Relaxed structures from a DFT study of Nb on Mo's site in free-standing monolayer 2H-MoSe2

They can include metastable forms and reference structures, such as a clean host or a free molecule. Learned potentials proposed many of the starting structures, and made any amorphous part.

A slab (Mo35NbSe72, net moment 1 μB), relaxed in HSE06:
108
Lattice="19.6876 0 0 -9.8438 17.05 0 0 0 19" pbc="T T F"
Se 0 1.939 7.844
Se 6.567 1.895 7.849
Se 9.842 1.895 7.848
Se 13.122 1.895 7.848
Se 1.649 4.749 7.849
Se 8.204 4.737 7.849
Se 14.763 4.738 7.848
Se -1.643 4.769 7.832
Se 0.003 7.584 7.85
Se 3.283 7.583 7.846
Se 6.563 7.577 7.849
Se 9.843 7.577 7.848
Se 13.124 7.579 7.848
Se -4.918 10.418 7.847
Se -1.639 10.421 7.847
Se 1.64 10.42 7.848
Se 4.918 10.414 7.846
Se 11.487 10.415 7.849
Se 6.555 13.248 7.849
Se -3.277 13.259 7.848
Se -0.001 13.259 7.847
Se 3.277 13.256 7.849
Se 9.847 13.255 7.85
Se -8.157 16.076 7.808
Se -1.638 16.1 7.847
Se 1.635 16.101 7.85
Se 4.892 16.089 7.831
Se 8.165 16.081 7.844
Se 3.288 1.895 7.85
Se 16.412 1.892 7.868
Se 4.924 4.739 7.852
Se 11.484 4.737 7.851
Se -3.283 7.583 7.85
Se 8.202 10.417 7.851
Se -6.556 13.252 7.852
Se -4.911 16.102 7.852
Mo 3.294 0.003 9.5
Mo 6.573 0 9.5
Mo 9.842 0.001 9.499
Mo 13.122 -0.001 9.499
Mo 4.927 2.841 9.5
Mo 8.205 2.844 9.5
Mo 11.482 2.839 9.499
Mo 14.758 2.846 9.499
Mo -1.641 2.914 9.5
Mo 1.662 2.86 9.5
Mo -3.281 5.686 9.499
Mo -0.004 5.689 9.5
Mo 3.284 5.697 9.5
Mo 6.565 5.684 9.5
Mo 9.843 5.684 9.499
Mo 13.126 5.686 9.499
Mo -4.923 8.526 9.499
Mo -1.639 8.53 9.499
Mo 1.644 8.528 9.5
Mo 4.921 8.526 9.5
Mo 8.203 8.523 9.499
Mo 11.484 8.522 9.499
Mo -6.557 11.357 9.499
Mo -3.278 11.365 9.499
Mo 0 11.367 9.499
Mo 3.281 11.362 9.499
Mo 6.552 11.357 9.499
Mo 9.847 11.362 9.499
Mo -4.914 14.203 9.499
Mo -1.638 14.206 9.499
Mo 1.637 14.204 9.499
Mo 4.915 14.209 9.499
Mo 8.198 14.181 9.5
Mo 11.488 14.196 9.5
Nb -9.794 17.021 9.5
Mo 6.5 17.014 9.5
Se 3.288 1.895 11.15
Se 16.411 1.892 11.131
Se 4.924 4.739 11.148
Se 11.484 4.736 11.148
Se -3.283 7.583 11.148
Se 0.002 7.584 11.149
Se 6.563 7.578 11.15
Se 8.202 10.417 11.148
Se 6.555 13.248 11.15
Se -6.556 13.251 11.147
Se 3.277 13.256 11.149
Se 9.846 13.255 11.15
Se -4.91 16.102 11.148
Se 1.635 16.101 11.148
Se 0 1.939 11.156
Se 6.567 1.894 11.151
Se 9.842 1.894 11.15
Se 13.122 1.895 11.15
Se 1.648 4.749 11.151
Se 8.204 4.737 11.15
Se 14.763 4.738 11.151
Se -1.643 4.769 11.168
Se 3.283 7.584 11.153
Se 9.843 7.577 11.15
Se 13.124 7.579 11.15
Se -4.918 10.418 11.151
Se -1.639 10.421 11.151
Se 1.64 10.42 11.15
Se 4.918 10.415 11.153
Se 11.487 10.415 11.15
Se -3.277 13.259 11.151
Se -0.001 13.259 11.151
Se -8.157 16.076 11.192
Se -1.637 16.1 11.151
Se 4.892 16.088 11.167
Se 8.164 16.081 11.156

A slab (Mo35NbSe72, charge -1), relaxed in r2SCAN+rVV10:
108
Lattice="19.822 0 0 -9.911 17.1663 0 0 0 19" pbc="T T F"
Se 0.002 1.946 7.823
Se 6.607 1.906 7.848
Se 9.91 1.907 7.844
Se 13.215 1.907 7.842
Se 16.522 1.907 7.846
Se -1.654 4.781 7.843
Se 1.654 4.779 7.846
Se 4.954 4.768 7.849
Se 8.258 4.768 7.847
Se 11.562 4.769 7.844
Se 14.868 4.771 7.843
Se -3.303 7.635 7.843
Se 0 7.634 7.844
Se 3.302 7.632 7.845
Se 6.605 7.629 7.847
Se 9.91 7.63 7.845
Se 13.215 7.631 7.845
Se -4.951 10.489 7.843
Se -1.65 10.491 7.843
Se 1.65 10.49 7.843
Se 4.951 10.487 7.842
Se 8.258 10.49 7.845
Se 11.564 10.491 7.846
Se -6.598 13.344 7.845
Se -3.299 13.349 7.844
Se 0 13.349 7.842
Se 3.299 13.348 7.84
Se 6.6 13.343 7.84
Se 9.913 13.354 7.846
Se -8.221 16.192 7.824
Se -4.943 16.209 7.845
Se -1.649 16.209 7.843
Se 1.648 16.21 7.84
Se 4.945 16.209 7.837
Se 8.23 16.194 7.82
Se 3.303 1.906 7.853
Nb 0.002 0 9.5
Mo -1.656 2.881 9.5
Mo 1.658 2.88 9.504
Mo 4.957 2.861 9.505
Mo 8.26 2.86 9.503
Mo 11.563 2.86 9.499
Mo 14.866 2.862 9.497
Mo -3.305 5.732 9.5
Mo -0.001 5.732 9.502
Mo 3.304 5.731 9.504
Mo 6.606 5.722 9.504
Mo 9.911 5.722 9.502
Mo 13.215 5.723 9.5
Mo -4.954 8.585 9.501
Mo -1.651 8.587 9.501
Mo 1.651 8.587 9.502
Mo 4.952 8.584 9.502
Mo 8.258 8.583 9.501
Mo 11.562 8.583 9.501
Mo -6.599 11.438 9.502
Mo -3.3 11.442 9.501
Mo 0 11.444 9.5
Mo 3.3 11.443 9.499
Mo 6.598 11.439 9.499
Mo 9.91 11.444 9.5
Mo -8.246 14.289 9.501
Mo -4.946 14.3 9.503
Mo -1.648 14.302 9.501
Mo 1.65 14.303 9.498
Mo 4.947 14.301 9.496
Mo 8.247 14.29 9.498
Mo -6.584 17.16 9.504
Mo -3.294 17.161 9.503
Mo 0.001 17.163 9.5
Mo 3.296 17.162 9.496
Mo 6.588 17.161 9.496
Se 16.52 1.905 11.149
Se -0.001 1.945 11.18
Se 3.302 1.905 11.157
Se 6.609 1.905 11.16
Se 9.913 1.905 11.157
Se 13.216 1.905 11.153
Se -1.656 4.779 11.159
Se 1.653 4.779 11.161
Se 4.954 4.769 11.16
Se 8.259 4.768 11.159
Se 11.564 4.768 11.156
Se 14.867 4.768 11.155
Se -3.303 7.634 11.159
Se -0.001 7.635 11.16
Se 3.302 7.634 11.161
Se 6.606 7.631 11.158
Se 9.91 7.63 11.158
Se 13.215 7.63 11.157
Se -4.951 10.489 11.16
Se -1.649 10.492 11.159
Se 1.651 10.492 11.158
Se 4.951 10.49 11.158
Se 8.257 10.492 11.156
Se 11.563 10.492 11.156
Se -6.599 13.343 11.159
Se -3.298 13.348 11.159
Se 0.002 13.35 11.157
Se 3.301 13.35 11.155
Se 6.599 13.345 11.155
Se 9.909 13.354 11.153
Se -8.224 16.192 11.18
Se -4.942 16.208 11.162
Se -1.646 16.209 11.159
Se 1.651 16.209 11.155
Se 4.945 16.209 11.154
Se 8.227 16.194 11.176

A slab (Mo35NbSe72, charge -1), relaxed in HSE06:
108
Lattice="19.6876 0 0 -9.8438 17.05 0 0 0 19" pbc="T T F"
Se 0.001 1.935 7.829
Se -1.643 4.748 7.85
Se -3.28 7.583 7.849
Se 0 7.582 7.85
Se -4.917 10.418 7.849
Se -1.639 10.42 7.849
Se 1.639 10.42 7.849
Se 4.918 10.417 7.849
Se -6.553 13.253 7.85
Se -3.277 13.258 7.85
Se 0 13.259 7.849
Se 3.277 13.258 7.848
Se 6.554 13.253 7.848
Se -8.166 16.082 7.829
Se -4.91 16.099 7.85
Se -1.637 16.099 7.849
Se 1.637 16.099 7.848
Se 4.911 16.099 7.848
Se 8.169 16.082 7.827
Se 3.28 1.893 7.857
Se 6.563 1.893 7.852
Se 9.844 1.893 7.851
Se 13.125 1.893 7.85
Se 16.409 1.894 7.855
Se 1.643 4.747 7.851
Se 4.921 4.737 7.853
Se 8.203 4.736 7.852
Se 11.485 4.736 7.851
Se 14.767 4.738 7.851
Se 3.28 7.581 7.85
Se 6.561 7.578 7.852
Se 9.844 7.578 7.851
Se 13.126 7.579 7.851
Se 8.202 10.42 7.851
Se 11.486 10.42 7.852
Se 9.845 13.263 7.856
Nb 0.001 0 9.5
Mo 4.924 2.842 9.501
Mo 8.204 2.841 9.501
Mo 11.484 2.841 9.499
Mo 14.764 2.843 9.499
Mo -1.648 2.863 9.5
Mo 1.648 2.862 9.501
Mo -3.282 5.694 9.5
Mo 0 5.693 9.501
Mo 3.282 5.693 9.501
Mo 6.562 5.684 9.501
Mo 9.844 5.683 9.5
Mo 13.125 5.684 9.5
Mo -4.919 8.527 9.5
Mo -1.64 8.529 9.5
Mo 1.64 8.529 9.501
Mo 4.919 8.526 9.5
Mo 8.202 8.525 9.5
Mo 11.485 8.525 9.5
Mo -6.554 11.361 9.5
Mo -3.277 11.365 9.5
Mo 0 11.366 9.5
Mo 3.278 11.365 9.499
Mo 6.554 11.361 9.499
Mo 9.844 11.365 9.5
Mo -8.188 14.191 9.5
Mo -4.912 14.203 9.5
Mo -1.637 14.205 9.5
Mo 1.638 14.205 9.499
Mo 4.913 14.203 9.499
Mo 8.19 14.191 9.499
Mo -6.539 17.046 9.501
Mo -3.271 17.046 9.501
Mo 0 17.047 9.499
Mo 3.273 17.046 9.499
Mo 6.541 17.045 9.499
Se 3.28 1.893 11.145
Se 6.564 1.893 11.149
Se 9.845 1.893 11.149
Se 13.125 1.893 11.147
Se 16.408 1.893 11.143
Se 4.921 4.737 11.15
Se 8.203 4.736 11.149
Se 11.485 4.736 11.148
Se 14.767 4.737 11.148
Se 6.561 7.578 11.149
Se 9.844 7.578 11.149
Se 13.126 7.579 11.149
Se 8.201 10.42 11.148
Se 11.486 10.42 11.148
Se 3.278 13.259 11.149
Se 6.554 13.253 11.149
Se 9.844 13.263 11.144
Se 1.638 16.099 11.15
Se 4.911 16.099 11.149
Se 0 1.935 11.173
Se -1.644 4.748 11.151
Se 1.643 4.747 11.152
Se -3.28 7.583 11.151
Se 0 7.583 11.151
Se 3.28 7.582 11.152
Se -4.917 10.418 11.151
Se -1.638 10.42 11.151
Se 1.64 10.42 11.15
Se 4.918 10.418 11.151
Se -6.553 13.253 11.151
Se -3.276 13.258 11.151
Se 0.001 13.259 11.15
Se -8.167 16.082 11.172
Se -4.909 16.099 11.152
Se -1.636 16.099 11.151
Se 8.168 16.082 11.171

A slab (Mo35NbSe72, charge -2, net moment 1 μB), relaxed in r2SCAN+rVV10:
108
Lattice="19.822 0 0 -9.911 17.1663 0 0 0 19" pbc="T T F"
Se 0 1.944 7.823
Se 3.301 1.904 7.85
Se 6.606 1.905 7.847
Se 9.91 1.906 7.846
Se 13.216 1.906 7.846
Se 16.52 1.906 7.848
Se -1.654 4.779 7.844
Se 1.653 4.778 7.844
Se 4.952 4.766 7.848
Se 8.258 4.767 7.847
Se 11.562 4.768 7.846
Se 14.868 4.768 7.846
Se -3.304 7.634 7.844
Se 0 7.633 7.845
Se 3.303 7.632 7.845
Se 6.605 7.629 7.847
Se 9.91 7.629 7.846
Se 13.215 7.63 7.846
Se -4.953 10.488 7.844
Se -1.651 10.491 7.845
Se 1.65 10.49 7.845
Se 4.952 10.487 7.844
Se 8.258 10.491 7.847
Se 11.563 10.492 7.847
Se -6.598 13.344 7.844
Se -3.3 13.349 7.845
Se 0 13.349 7.845
Se 3.301 13.349 7.844
Se 6.599 13.344 7.843
Se 9.912 13.354 7.848
Se -8.226 16.192 7.824
Se -4.944 16.207 7.845
Se -1.648 16.21 7.844
Se 1.648 16.21 7.843
Se 4.945 16.208 7.843
Se 8.226 16.193 7.824
Nb 0 -0.001 9.5
Mo -1.658 2.879 9.5
Mo 1.658 2.878 9.501
Mo 4.954 2.859 9.501
Mo 8.259 2.859 9.5
Mo 11.562 2.86 9.499
Mo 14.868 2.861 9.499
Mo -3.303 5.731 9.499
Mo 0 5.73 9.5
Mo 3.301 5.729 9.501
Mo 6.605 5.721 9.501
Mo 9.91 5.721 9.5
Mo 13.214 5.722 9.5
Mo -4.954 8.584 9.5
Mo -1.652 8.585 9.5
Mo 1.651 8.585 9.5
Mo 4.952 8.583 9.5
Mo 8.258 8.583 9.5
Mo 11.562 8.583 9.5
Mo -6.6 11.44 9.5
Mo -3.302 11.442 9.5
Mo 0 11.443 9.5
Mo 3.301 11.443 9.499
Mo 6.599 11.44 9.499
Mo 9.91 11.445 9.5
Mo -8.246 14.289 9.5
Mo -4.948 14.3 9.501
Mo -1.649 14.303 9.5
Mo 1.65 14.303 9.499
Mo 4.948 14.301 9.499
Mo 8.246 14.289 9.499
Mo -6.588 17.161 9.501
Mo -3.296 17.16 9.501
Mo 0 17.164 9.5
Mo 3.297 17.161 9.499
Mo 6.587 17.162 9.499
Se -0.001 1.943 11.176
Se 3.301 1.904 11.151
Se 6.606 1.905 11.154
Se 9.911 1.905 11.153
Se 13.216 1.906 11.152
Se 16.52 1.906 11.15
Se -1.654 4.779 11.156
Se 1.652 4.778 11.156
Se 4.952 4.767 11.154
Se 8.258 4.767 11.154
Se 11.562 4.768 11.153
Se 14.868 4.768 11.152
Se -3.304 7.633 11.156
Se 0 7.633 11.155
Se 3.303 7.633 11.156
Se 6.605 7.629 11.153
Se 9.91 7.629 11.154
Se 13.215 7.63 11.153
Se -4.953 10.488 11.156
Se -1.65 10.491 11.155
Se 1.65 10.491 11.155
Se 4.952 10.488 11.155
Se 8.258 10.492 11.153
Se 11.563 10.492 11.153
Se -6.598 13.344 11.157
Se -3.299 13.349 11.155
Se 0.001 13.349 11.154
Se 3.301 13.349 11.154
Se 6.598 13.344 11.155
Se 9.91 13.354 11.151
Se -8.226 16.193 11.177
Se -4.945 16.208 11.157
Se -1.647 16.21 11.156
Se 1.649 16.21 11.155
Se 4.945 16.208 11.155
Se 8.227 16.193 11.175

A slab (Mo35NbSe72, charge -2, net moment 1 μB), relaxed in r2SCAN+rVV10:
108
Lattice="19.822 0 0 -9.911 17.1663 0 0 0 19" pbc="T T F"
Se -0.001 1.943 7.823
Se 3.301 1.904 7.848
Se 6.606 1.904 7.846
Se 9.911 1.905 7.846
Se 13.216 1.904 7.847
Se 16.52 1.904 7.849
Se -1.654 4.778 7.843
Se 1.652 4.777 7.843
Se 4.953 4.766 7.846
Se 8.259 4.767 7.845
Se 11.563 4.767 7.845
Se 14.868 4.767 7.846
Se -3.304 7.632 7.843
Se 0 7.632 7.844
Se 3.304 7.632 7.843
Se 6.606 7.628 7.846
Se 9.911 7.628 7.845
Se 13.216 7.629 7.846
Se -4.952 10.487 7.843
Se -1.65 10.49 7.844
Se 1.651 10.49 7.844
Se 4.953 10.486 7.844
Se 8.259 10.491 7.847
Se 11.563 10.491 7.846
Se -6.598 13.344 7.843
Se -3.3 13.348 7.844
Se 0.001 13.348 7.844
Se 3.301 13.348 7.845
Se 6.599 13.344 7.844
Se 9.912 13.354 7.849
Se -8.226 16.192 7.823
Se -4.944 16.207 7.843
Se -1.647 16.209 7.843
Se 1.649 16.209 7.844
Se 4.946 16.207 7.844
Se 8.227 16.193 7.824
Nb 0 -0.002 9.5
Mo -1.659 2.878 9.499
Mo 1.658 2.878 9.499
Mo 4.954 2.858 9.499
Mo 8.259 2.859 9.499
Mo 11.563 2.86 9.499
Mo 14.868 2.859 9.5
Mo -3.303 5.73 9.499
Mo -0.001 5.729 9.499
Mo 3.302 5.729 9.499
Mo 6.606 5.72 9.499
Mo 9.911 5.721 9.499
Mo 13.215 5.721 9.499
Mo -4.953 8.583 9.499
Mo -1.652 8.584 9.499
Mo 1.653 8.584 9.499
Mo 4.953 8.582 9.499
Mo 8.259 8.581 9.499
Mo 11.562 8.582 9.499
Mo -6.599 11.44 9.499
Mo -3.301 11.441 9.499
Mo 0.001 11.442 9.499
Mo 3.302 11.441 9.5
Mo 6.6 11.44 9.5
Mo 9.911 11.445 9.499
Mo -8.245 14.289 9.499
Mo -4.947 14.3 9.499
Mo -1.648 14.302 9.499
Mo 1.65 14.302 9.499
Mo 4.949 14.3 9.5
Mo 8.247 14.289 9.5
Mo -6.587 17.161 9.499
Mo -3.296 17.16 9.499
Mo 0 17.163 9.499
Mo 3.297 17.16 9.5
Mo 6.588 17.161 9.5
Se 3.301 1.904 11.15
Se 0 1.943 11.176
Se 6.606 1.904 11.152
Se 9.911 1.905 11.152
Se 13.216 1.905 11.153
Se 16.521 1.905 11.151
Se -1.654 4.778 11.155
Se 1.653 4.777 11.155
Se 4.953 4.766 11.152
Se 8.259 4.767 11.153
Se 11.563 4.767 11.153
Se 14.868 4.767 11.152
Se -3.304 7.633 11.155
Se 0 7.632 11.154
Se 3.304 7.631 11.155
Se 6.606 7.628 11.152
Se 9.911 7.628 11.153
Se 13.216 7.629 11.152
Se -4.952 10.487 11.155
Se -1.65 10.49 11.154
Se 1.651 10.49 11.154
Se 4.953 10.486 11.155
Se 8.259 10.491 11.152
Se 11.564 10.491 11.152
Se -6.598 13.344 11.155
Se -3.299 13.348 11.154
Se 0.001 13.348 11.154
Se 3.301 13.348 11.155
Se 6.6 13.343 11.156
Se 9.912 13.353 11.151
Se -8.225 16.193 11.176
Se -4.945 16.207 11.155
Se -1.647 16.209 11.155
Se 1.648 16.209 11.155
Se 4.946 16.207 11.156
Se 8.228 16.193 11.177

A slab (Mo35NbSe72, charge +1), relaxed in rev-vdW-DF2:
108
Lattice="19.8217 0 0 -9.9108 17.1661 0 0 0 19" pbc="T T F"
Se -0.004 1.947 7.809
Se 3.307 1.912 7.827
Se 6.615 1.906 7.825
Se 9.909 1.906 7.828
Se 13.213 1.91 7.828
Se 16.525 1.904 7.839
Se -1.656 4.793 7.815
Se 1.659 4.78 7.827
Se 4.956 4.768 7.831
Se 8.26 4.771 7.828
Se 11.564 4.767 7.83
Se 14.863 4.768 7.828
Se -3.302 7.632 7.829
Se -0.001 7.633 7.829
Se 3.305 7.637 7.824
Se 6.609 7.629 7.828
Se 9.909 7.627 7.828
Se 13.214 7.632 7.828
Se -4.953 10.487 7.828
Se -1.65 10.494 7.827
Se 1.653 10.49 7.828
Se 4.949 10.486 7.825
Se 8.259 10.491 7.831
Se 11.568 10.485 7.826
Se -6.6 13.344 7.831
Se -3.295 13.346 7.824
Se -0.002 13.348 7.827
Se 6.601 13.34 7.829
Se 9.909 13.346 7.827
Se 3.3 13.35 7.829
Se -8.221 16.19 7.797
Se -4.946 16.209 7.832
Se -1.647 16.212 7.827
Se 1.65 16.21 7.829
Se 4.933 16.203 7.815
Se 8.222 16.196 7.811
Mo 3.311 0.004 9.501
Mo 6.616 0.001 9.502
Mo 9.913 -0.001 9.503
Mo 13.213 0.002 9.502
Mo -1.651 2.91 9.5
Mo 1.665 2.875 9.5
Mo 4.964 2.855 9.502
Mo 8.26 2.865 9.503
Mo 11.559 2.858 9.503
Mo 14.866 2.861 9.502
Mo -3.306 5.723 9.502
Mo -0.003 5.724 9.501
Mo 3.306 5.738 9.502
Mo 6.608 5.722 9.503
Mo 9.913 5.721 9.503
Mo 13.216 5.727 9.503
Mo -4.953 8.581 9.503
Mo -1.651 8.591 9.503
Mo 1.652 8.583 9.503
Mo 4.956 8.583 9.503
Mo 8.26 8.583 9.503
Mo 11.56 8.58 9.503
Mo -6.604 11.436 9.503
Mo -3.302 11.443 9.503
Mo 0.003 11.442 9.503
Mo 3.304 11.444 9.503
Mo 6.595 11.434 9.503
Mo 9.921 11.44 9.502
Mo -4.939 14.295 9.502
Mo -1.65 14.304 9.503
Mo 1.645 14.301 9.503
Mo 4.951 14.306 9.502
Mo 8.255 14.287 9.501
Mo 11.563 14.296 9.501
Mo 6.565 17.142 9.501
Nb -9.895 17.158 9.498
Se -0.004 1.945 11.19
Se 3.307 1.912 11.175
Se 6.614 1.906 11.179
Se 9.908 1.906 11.178
Se 13.213 1.91 11.177
Se 16.526 1.903 11.162
Se -1.655 4.791 11.188
Se 1.658 4.778 11.176
Se 4.955 4.768 11.173
Se 8.26 4.771 11.178
Se 11.564 4.767 11.176
Se 14.864 4.768 11.177
Se -3.302 7.631 11.176
Se -0.001 7.632 11.176
Se 3.305 7.637 11.181
Se 6.609 7.628 11.177
Se 9.909 7.627 11.178
Se 13.214 7.632 11.178
Se -4.953 10.487 11.178
Se -1.65 10.494 11.179
Se 1.653 10.49 11.178
Se 4.95 10.486 11.181
Se 8.259 10.491 11.174
Se 11.568 10.485 11.18
Se -6.601 13.345 11.173
Se -3.296 13.347 11.182
Se -0.002 13.348 11.179
Se 6.602 13.341 11.176
Se 9.909 13.346 11.176
Se 3.3 13.351 11.177
Se -8.223 16.191 11.203
Se -4.947 16.21 11.172
Se -1.648 16.212 11.178
Se 1.651 16.21 11.176
Se 4.934 16.204 11.189
Se 8.225 16.198 11.19

A slab (Mo35NbSe72, net moment 1 μB), relaxed in rev-vdW-DF2:
108
Lattice="19.8217 0 0 -9.9108 17.1661 0 0 0 19" pbc="T T F"
Se -0.002 1.946 7.809
Se 3.304 1.908 7.83
Se 6.611 1.906 7.826
Se 9.91 1.906 7.827
Se 13.213 1.908 7.827
Se 16.523 1.905 7.838
Se -1.655 4.787 7.818
Se 1.657 4.779 7.826
Se 4.955 4.768 7.83
Se 8.259 4.769 7.827
Se 11.563 4.768 7.829
Se 14.865 4.769 7.827
Se -3.302 7.633 7.827
Se 0 7.633 7.827
Se 3.304 7.635 7.824
Se 6.607 7.629 7.828
Se 9.91 7.629 7.827
Se 13.215 7.631 7.827
Se -4.952 10.488 7.826
Se -1.65 10.492 7.825
Se 1.652 10.49 7.827
Se 4.95 10.487 7.824
Se 8.258 10.491 7.83
Se 11.566 10.488 7.826
Se -6.6 13.344 7.829
Se -3.297 13.348 7.824
Se -0.001 13.349 7.825
Se 3.3 13.349 7.827
Se 6.601 13.342 7.827
Se 9.91 13.35 7.829
Se -8.223 16.192 7.8
Se -4.945 16.209 7.829
Se -1.648 16.21 7.826
Se 1.649 16.21 7.827
Se 4.938 16.205 7.818
Se 8.225 16.195 7.809
Mo 6.616 -0.001 9.5
Mo 13.21 -0.001 9.5
Mo -1.653 2.9 9.5
Mo 1.662 2.878 9.5
Mo 4.961 2.857 9.5
Mo 8.26 2.862 9.5
Mo 11.56 2.858 9.5
Mo 14.864 2.862 9.5
Mo -3.304 5.727 9.5
Mo -0.002 5.727 9.5
Mo 3.304 5.735 9.5
Mo 6.608 5.723 9.5
Mo 9.911 5.722 9.5
Mo 13.216 5.725 9.5
Mo -4.953 8.583 9.5
Mo -1.651 8.589 9.5
Mo 1.653 8.585 9.5
Mo 4.954 8.584 9.5
Mo 8.259 8.582 9.5
Mo 11.562 8.582 9.5
Mo -6.601 11.437 9.5
Mo -3.3 11.443 9.5
Mo 0.001 11.443 9.5
Mo 3.303 11.443 9.5
Mo 6.596 11.437 9.5
Mo 9.916 11.442 9.5
Mo -8.253 14.295 9.5
Mo -4.943 14.298 9.5
Mo -1.649 14.303 9.5
Mo 1.647 14.301 9.5
Mo 4.949 14.304 9.5
Mo 8.251 14.288 9.5
Mo 6.573 17.148 9.5
Nb -9.901 17.161 9.5
Mo -6.595 17.164 9.5
Mo 0.001 17.164 9.5
Se -0.002 1.946 11.191
Se 3.304 1.909 11.17
Se 6.611 1.906 11.174
Se 9.91 1.906 11.173
Se 13.213 1.908 11.173
Se 16.523 1.904 11.162
Se -1.655 4.787 11.182
Se 1.657 4.779 11.174
Se 4.955 4.768 11.17
Se 8.259 4.769 11.173
Se 11.563 4.768 11.172
Se 14.865 4.769 11.173
Se -3.302 7.633 11.173
Se 0 7.633 11.173
Se 3.304 7.635 11.176
Se 6.608 7.629 11.173
Se 9.91 7.629 11.173
Se 13.215 7.631 11.173
Se -4.952 10.488 11.174
Se -1.65 10.492 11.175
Se 1.652 10.49 11.174
Se 4.95 10.487 11.176
Se 8.258 10.491 11.171
Se 11.566 10.488 11.174
Se -6.6 13.344 11.171
Se -3.297 13.348 11.176
Se -0.001 13.349 11.175
Se 3.3 13.349 11.173
Se 6.601 13.342 11.173
Se 9.91 13.35 11.172
Se -8.224 16.192 11.2
Se -4.945 16.209 11.172
Se -1.648 16.21 11.174
Se 1.65 16.21 11.173
Se 4.938 16.206 11.181
Se 8.225 16.196 11.19

A slab (Mo35NbSe72, charge -1), relaxed in rev-vdW-DF2:
108
Lattice="19.8217 0 0 -9.9108 17.1661 0 0 0 19" pbc="T T F"
Se 0.001 1.944 7.806
Se 3.301 1.905 7.835
Se 6.607 1.905 7.83
Se 9.911 1.906 7.828
Se 13.216 1.906 7.827
Se 16.522 1.906 7.833
Se -1.653 4.78 7.826
Se 1.654 4.779 7.828
Se 4.953 4.768 7.83
Se 8.258 4.768 7.83
Se 11.563 4.769 7.829
Se 14.869 4.77 7.828
Se -3.302 7.635 7.826
Se 0 7.635 7.827
Se 3.302 7.633 7.828
Se 6.605 7.63 7.83
Se 9.91 7.631 7.83
Se 13.215 7.632 7.829
Se -4.951 10.49 7.827
Se -1.65 10.491 7.827
Se 1.65 10.491 7.827
Se 4.951 10.488 7.827
Se 8.257 10.492 7.83
Se 11.564 10.493 7.83
Se -6.598 13.344 7.828
Se -3.299 13.349 7.827
Se 0 13.349 7.826
Se 3.299 13.348 7.826
Se 6.599 13.344 7.827
Se 9.911 13.355 7.833
Se -8.224 16.193 7.808
Se -4.943 16.208 7.827
Se -1.648 16.209 7.826
Se 1.649 16.209 7.825
Se 4.945 16.208 7.825
Se 8.227 16.193 7.806
Nb 0.001 0 9.5
Mo -1.654 2.882 9.499
Mo 1.656 2.879 9.501
Mo 4.956 2.861 9.501
Mo 8.26 2.86 9.5
Mo 11.563 2.86 9.499
Mo 14.866 2.862 9.498
Mo -3.303 5.732 9.499
Mo 0 5.733 9.5
Mo 3.303 5.731 9.501
Mo 6.606 5.723 9.501
Mo 9.911 5.723 9.5
Mo 13.216 5.724 9.499
Mo -4.953 8.586 9.5
Mo -1.651 8.588 9.5
Mo 1.651 8.587 9.501
Mo 4.952 8.585 9.501
Mo 8.258 8.583 9.501
Mo 11.563 8.584 9.501
Mo -6.599 11.439 9.501
Mo -3.299 11.443 9.5
Mo 0 11.444 9.5
Mo 3.299 11.442 9.5
Mo 6.598 11.439 9.501
Mo 9.91 11.444 9.501
Mo -8.244 14.291 9.501
Mo -4.945 14.3 9.501
Mo -1.647 14.302 9.5
Mo 1.649 14.302 9.499
Mo 4.946 14.3 9.499
Mo 8.245 14.291 9.5
Mo -6.586 17.159 9.501
Mo -3.294 17.161 9.5
Mo 0.001 17.163 9.499
Mo 3.296 17.162 9.498
Mo 6.588 17.158 9.498
Se -0.001 1.944 11.194
Se 3.301 1.905 11.168
Se 6.608 1.905 11.171
Se 9.912 1.906 11.17
Se 13.216 1.906 11.169
Se 16.522 1.905 11.164
Se -1.654 4.78 11.173
Se 1.653 4.779 11.173
Se 4.953 4.768 11.172
Se 8.259 4.768 11.171
Se 11.564 4.768 11.17
Se 14.868 4.769 11.17
Se -3.302 7.634 11.173
Se 0 7.635 11.174
Se 3.302 7.633 11.174
Se 6.605 7.63 11.172
Se 9.911 7.63 11.172
Se 13.216 7.631 11.171
Se -4.95 10.489 11.174
Se -1.65 10.491 11.173
Se 1.65 10.491 11.174
Se 4.95 10.489 11.174
Se 8.257 10.492 11.172
Se 11.564 10.492 11.171
Se -6.598 13.344 11.174
Se -3.298 13.349 11.173
Se 0.001 13.349 11.173
Se 3.299 13.349 11.173
Se 6.598 13.345 11.173
Se 9.91 13.356 11.168
Se -8.225 16.193 11.194
Se -4.943 16.208 11.175
Se -1.647 16.209 11.173
Se 1.649 16.209 11.172
Se 4.945 16.209 11.172
Se 8.226 16.193 11.193
